Relaxed crystal structures

W5Mo (P-3m1), relaxed in r2SCAN+rVV10:
{"group": "P-3m1", "cell": {"a": 4.466, "c": 5.473}, "sites": [["Mo", "1a", 0, 0, 0], ["W", "1b", 0, 0, 0.5], ["W", "2d", "1/3", "2/3", 0.1661], ["W", "2d", "1/3", "2/3", 0.6662]]}

W3Mo (Pm-3n), relaxed in r2SCAN+rVV10:
{"group": "Pm-3n", "cell": {"a": 5.035}, "sites": [["Mo", "2a", 0, 0, 0], ["W", "6c", 0.25, 0, 0.5]]}

U2Mo (P6/mmm), relaxed in r2SCAN+rVV10:
{"group": "P6/mmm", "cell": {"a": 4.778, "c": 2.704}, "sites": [["Mo", "1a", 0, 0, 0], ["U", "2d", "1/3", "2/3", 0.5]]}

PaU3MoRe (P3m1), relaxed in r2SCAN+rVV10:
{"group": "P3m1", "cell": {"a": 4.801, "c": 5.488}, "sites": [["Mo", "1a", 0, 0, 0], ["Re", "1a", 0, 0, 0.5017], ["Pa", "1b", "1/3", "2/3", 0.3023], ["U", "1b", "1/3", "2/3", 0.801], ["U", "1c", "2/3", "1/3", 0.3012], ["U", "1c", "2/3", "1/3", 0.8063]]}

U5Mo (P6mm), relaxed in r2SCAN+rVV10:
{"group": "P6mm", "cell": {"a": 4.826, "c": 5.68}, "sites": [["Mo", "1a", 0, 0, 0], ["U", "1a", 0, 0, 0.5176], ["U", "2b", "1/3", "2/3", 0.3757], ["U", "2b", "1/3", "2/3", 0.8353]]}

U2Mo (P6/mmm), relaxed in LDA:
{"group": "P6/mmm", "cell": {"a": 4.738, "c": 2.669}, "sites": [["Mo", "1a", 0, 0, 0], ["U", "2d", "1/3", "2/3", 0.5]]}

U4MoCr (P6/mmm), relaxed in LDA:
{"group": "P6/mmm", "cell": {"a": 4.663, "c": 5.262}, "sites": [["U", "4h", "1/3", "2/3", 0.2536], ["Mo", "1a", 0, 0, 0], ["Cr", "1b", 0, 0, 0.5]]}

U4WMo (P6/mmm), relaxed in LDA:
{"group": "P6/mmm", "cell": {"a": 4.748, "c": 5.353}, "sites": [["U", "4h", "1/3", "2/3", 0.2503], ["W", "1a", 0, 0, 0], ["Mo", "1b", 0, 0, 0.5]]}

U8VMo2Tc (Pmmm), relaxed in LDA:
{"group": "Pmmm", "cell": {"a": 4.707, "b": 8.152, "c": 5.292}, "sites": [["V", "1a", 0, 0, 0], ["Tc", "1c", 0, 0, 0.5], ["Mo", "1f", 0.5, 0.5, 0], ["Mo", "1h", 0.5, 0.5, 0.5], ["U", "4u", 0, 0.3303, 0.249], ["U", "4v", 0.5, 0.1637, 0.2472]]}

U8NbMo2Tc (Pmmm), relaxed in r2SCAN+rVV10:
{"group": "Pmmm", "cell": {"a": 4.794, "b": 5.398, "c": 8.291}, "sites": [["U", "4u", 0, 0.2502, 0.3337], ["U", "4v", 0.5, 0.2494, 0.1668], ["Nb", "1a", 0, 0, 0], ["Mo", "1d", 0.5, 0, 0.5], ["Mo", "1h", 0.5, 0.5, 0.5], ["Tc", "1e", 0, 0.5, 0]]}

U8TiMo2Ru (Pmmm), relaxed in LDA:
{"group": "Pmmm", "cell": {"a": 4.721, "b": 8.193, "c": 5.288}, "sites": [["Ti", "1a", 0, 0, 0], ["Ru", "1c", 0, 0, 0.5], ["Mo", "1f", 0.5, 0.5, 0], ["Mo", "1h", 0.5, 0.5, 0.5], ["U", "4u", 0, 0.3312, 0.2492], ["U", "4v", 0.5, 0.164, 0.2475]]}

U8VMo2Tc (Pmmm), relaxed in r2SCAN+rVV10:
{"group": "Pmmm", "cell": {"a": 4.751, "b": 5.353, "c": 8.226}, "sites": [["U", "4u", 0, 0.2489, 0.3301], ["U", "4v", 0.5, 0.2467, 0.1637], ["V", "1a", 0, 0, 0], ["Mo", "1d", 0.5, 0, 0.5], ["Mo", "1h", 0.5, 0.5, 0.5], ["Tc", "1e", 0, 0.5, 0]]}

U8VMo2Tc (P6mm), relaxed in r2SCAN+rVV10:
{"group": "P6mm", "cell": {"a": 4.742, "c": 10.745}, "sites": [["V", "1a", 0, 0, 0], ["Tc", "1a", 0, 0, 0.2356], ["Mo", "1a", 0, 0, 0.4875], ["Mo", "1a", 0, 0, 0.7491], ["U", "2b", "1/3", "2/3", 0.122], ["U", "2b", "1/3", "2/3", 0.3707], ["U", "2b", "1/3", "2/3", 0.6221], ["U", "2b", "1/3", "2/3", 0.8775]]}

U8VMo2Tc (Imm2), relaxed in r2SCAN+rVV10:
{"group": "Imm2", "cell": {"a": 4.739, "b": 8.214, "c": 10.751}, "sites": [["V", "2a", 0, 0, 0], ["Tc", "2a", 0, 0, 0.2424], ["Mo", "2a", 0, 0, 0.4968], ["Mo", "2a", 0, 0, 0.7535], ["U", "4d", 0, 0.3312, 0.1298], ["U", "4d", 0, 0.335, 0.3817], ["U", "4d", 0, 0.3354, 0.6286], ["U", "4d", 0, 0.3316, 0.8815]]}

W5Mo (Cmmm), relaxed in r2SCAN+rVV10:
{"group": "Cmmm", "cell": {"a": 3.158, "b": 4.468, "c": 13.4}, "sites": [["Mo", "2a", 0, 0, 0], ["W", "4l", 0, 0.5, 0.1662], ["W", "4k", 0, 0, 0.3331], ["W", "2c", 0.5, 0, 0.5]]}

W5Mo (Cmmm), relaxed in r2SCAN+rVV10:
{"group": "Cmmm", "cell": {"a": 4.467, "b": 9.476, "c": 4.466}, "sites": [["Mo", "2a", 0, 0, 0], ["W", "4i", 0, 0.3334, 0], ["W", "4j", 0, 0.1666, 0.5], ["W", "2c", 0.5, 0, 0.5]]}
